Relaxed crystal structures

Ti4CO (R-3m), relaxed in r2SCAN:
{"group": "R-3m", "cell": {"a": 3.033, "c": 28.898}, "sites": [["Ti", "6c", 0, 0, 0.3731], ["Ti", "6c", 0, 0, 0.1255], ["C", "3a", 0, 0, 0], ["O", "3b", 0, 0, 0.5]]}

Ti9O2N4 (C2/m), relaxed in r2SCAN:
{"group": "C2/m", "cell": {"a": 10.023, "b": 2.992, "c": 12.361, "beta": 114.15}, "sites": [["Ti", "2c", 0, 0, 0.5], ["Ti", "4i", -0.0097, 0, 0.1733], ["Ti", "4i", 0.676, 0, 0.0573], ["Ti", "4i", 0.6807, 0, 0.396], ["Ti", "4i", 0.6761, 0, 0.7238], ["O", "4i", 0.6569, 0, 0.2194], ["N", "4i", 0.6637, 0, 0.5547], ["N", "4i", 0.6673, 0, 0.8882]]}
